Relaxed crystal structures

Bi2InO6 (P321), relaxed in r2SCAN+rVV10:
{"group": "P321", "cell": {"a": 9.367, "c": 4.834}, "sites": [["Bi", "3e", 0.3626, 0, 0], ["Bi", "3f", 0.6972, 0, 0.5], ["In", "1a", 0, 0, 0], ["In", "2d", "1/3", "2/3", 0.4978], ["O", "6g", 0.0983, 0.2223, 0.2375], ["O", "6g", 0.1098, 0.5798, 0.2644], ["O", "6g", 0.2184, 0.4404, 0.7312]]}

KOs2O6 (P-1), relaxed in r2SCAN+rVV10:
{"group": "P-1", "cell": {"a": 5.544, "b": 6.426, "c": 7.203, "alpha": 65.37, "beta": 70.67, "gamma": 75.39}, "sites": [["K", "2i", 0.1918, 0.1972, 0.394], ["Os", "2i", 0.1853, 0.8591, 0.9506], ["Os", "2i", 0.3643, 0.4141, 0.7364], ["O", "2i", 0.0092, 0.392, 0.8731], ["O", "2i", 0.1058, 0.9791, 0.1745], ["O", "2i", 0.2998, 0.722, 0.7333], ["O", "2i", 0.2991, 0.5438, 0.4594], ["O", "2i", 0.3783, 0.1101, 0.756], ["O", "2i", 0.493, 0.6875, 0.035]]}

KOs2O6 (I4122), relaxed in r2SCAN+rVV10:
{"group": "I4_122", "cell": {"a": 7.116, "c": 10.048}, "sites": [["K", "4a", 0, 0, 0], ["Os", "8f", 0.504, 0.25, 0.125], ["O", "8c", 0, 0, 0.307], ["O", "8d", 0.3174, 0.3174, 0], ["O", "8e", 0.2978, 0.7022, 0]]}

ScTa2O6 (P21/c), no spin, relaxed in r2SCAN+rVV10:
{"group": "P2_1/c", "cell": {"a": 7.867, "b": 4.752, "c": 5.672, "beta": 93.99}, "sites": [["Sc", "2a", 0, 0, 0], ["Ta", "4e", 0.3274, -0.0061, 0.3432], ["O", "4e", 0.1097, 0.6898, 0.8064], ["O", "4e", 0.2468, 0.2086, 0.0577], ["O", "4e", 0.4389, 0.6956, 0.1427]]}

CsOs2O6 (Fd-3m), relaxed in r2SCAN+rVV10:
{"group": "Fd-3m", "origin": 2, "cell": {"a": 10.122}, "sites": [["Cs", "8a", 0.125, 0.125, 0.125], ["Os", "16d", 0.5, 0.5, 0.5], ["O", "48f", 0.4349, 0.125, 0.125]]}

CsW2O6 (Fd-3m), no spin, relaxed in r2SCAN+rVV10:
{"group": "Fd-3m", "origin": 2, "cell": {"a": 10.297}, "sites": [["Cs", "8a", 0.125, 0.125, 0.125], ["W", "16d", 0.5, 0.5, 0.5], ["O", "48f", 0.4395, 0.125, 0.125]]}

Rh2MoO6 (P42/mnm), relaxed in r2SCAN+rVV10:
{"group": "P4_2/mnm", "cell": {"a": 4.597, "c": 9.057}, "sites": [["Rh", "4e", 0, 0, 0.3312], ["Mo", "2a", 0, 0, 0], ["O", "4f", 0.3021, 0.3021, 0], ["O", "8j", 0.303, 0.303, 0.3433]]}
